Relaxed structures from a DFT study of the aqueous cleavage of the Si-O bond of Si(OH)2F-OSi(OH)3 (a cluster model of SiO2) by NH2OH (by its O); 3 further explicit waters

They can include metastable forms and fragments. Learned potentials proposed many of the starting structures.

The reactants' complex (1 F, 14 H, 1 N, 10 O and 2 Si atoms, singlet), relaxed in B3LYP-D4 in a continuum of water:
28
pbc="F F F"
O -2.32 -1.203 -2.608
Si -1.259 -1.163 -1.367
O -1.171 -2.695 -0.847
O -1.74 -0.197 -0.136
O 0.19 -0.615 -1.909
Si 1.636 -0.086 -1.381
O 1.968 -0.656 0.096
O 1.784 1.52 -1.524
F 2.714 -0.713 -2.393
O 0.917 0.514 2.057
N -0.311 -0.084 2.334
O 0.681 2.71 0.618
O 0.949 -3.147 0.738
O -1.75 2.405 -0.556
H -2.544 -0.38 -3.067
H -0.41 -2.94 -0.252
H -1.798 0.793 -0.298
H 1.55 -0.178 0.931
H 1.429 2.074 -0.777
H 0.75 1.948 1.272
H -0.837 0.47 3.025
H -0.181 -1.028 2.73
H -0.9 -0.174 1.471
H 1.054 3.492 1.051
H 1.513 -3.878 0.444
H 1.458 -2.327 0.533
H -0.913 2.659 -0.093
H -2.457 2.881 -0.095

The products' complex (1 F, 14 H, 1 N, 10 O and 2 Si atoms, singlet), relaxed in B3LYP-D4 in a continuum of water:
28
pbc="F F F"
O 0.492 -2.581 0.263
Si 1.404 -1.475 1.096
O 2.08 -2.143 2.427
O 2.684 -0.958 0.246
O 0.376 -0.27 1.454
Si -1.866 -0.379 -1.554
O -0.628 0.641 -1.701
O -1.377 -1.913 -1.545
F -2.869 -0.243 -2.797
O -2.861 0.019 -0.292
N -2.285 -0.125 1.017
O -0.572 3.009 -0.677
O 2.039 0.094 -2.12
O 0.968 2.411 1.462
H 0.898 -3.429 0.024
H 1.494 -2.459 3.132
H 2.5 -0.542 -0.642
H -0.661 1.581 -1.313
H -0.675 -2.199 -0.905
H 1.08 0.305 -2.03
H -0.616 -0.285 1.258
H -2.813 -0.885 1.458
H -0.016 2.865 0.135
H -1.432 3.315 -0.352
H -2.556 0.732 1.51
H 2.468 0.944 -2.302
H 0.837 1.434 1.49
H 1.908 2.535 1.258

An intermediate (1 F, 14 H, 1 N, 10 O and 2 Si atoms, singlet), relaxed in B3LYP-D4 in a continuum of water:
28
pbc="F F F"
O -1.664 2.331 -2.069
Si -0.751 1.437 -1.044
O -0.275 2.367 0.206
O 0.515 0.927 -1.951
O -1.6 0.151 -0.537
Si -1.599 -1.286 0.286
O -1.872 -2.652 -0.635
O -1.121 -1.259 1.893
F -3.242 -1.154 0.711
O 0.211 -1.576 -0.025
N 0.559 -1.796 -1.355
O 0.251 1.081 2.529
O 2.336 -0.216 1.175
O 2.957 1.267 -1.012
H -2.521 2.658 -1.758
H -0.08 1.938 1.08
H 0.593 -0.879 -1.864
H -2.805 -2.851 -0.801
H -1.871 -1.243 2.507
H -0.26 0.243 2.441
H 1.489 -2.235 -1.387
H -0.128 -2.432 -1.796
H -0.02 1.478 3.37
H 1.856 0.359 1.805
H 1.608 -0.747 0.779
H 2.813 0.777 -0.158
H 3.173 2.176 -0.754
H 1.445 1.137 -1.637

An intermediate (1 F, 14 H, 1 N, 10 O and 2 Si atoms, singlet), relaxed in B3LYP-D4 in a continuum of water:
28
pbc="F F F"
O 1.998 -0.071 2.4
Si 1.381 -1.376 1.674
O 2.518 -2.37 1.063
O 0.504 -2.204 2.77
O 0.352 -0.892 0.443
Si 0.683 -0.223 -1.283
O -0.266 -1.456 -1.85
O 2.292 -0.437 -0.939
F 0.973 0.433 -2.818
O -0.066 1.18 -0.709
N -0.805 2.037 -1.59
O -3.113 0.61 -1.155
O -2.087 -0.737 0.921
O 0.86 2.221 1.662
H 1.59 0.819 2.193
H 2.906 -2.026 0.237
H 0.176 -3.087 2.542
H -0.399 -1.448 -2.809
H 2.908 -0.162 -1.634
H -2.525 -0.243 0.169
H -0.246 2.145 -2.444
H -0.784 2.947 -1.119
H -3.857 1.193 -0.942
H -2.368 1.219 -1.43
H -2.501 -1.614 0.939
H -0.689 -0.851 0.665
H 0.454 1.926 0.814
H 0.113 2.468 2.23
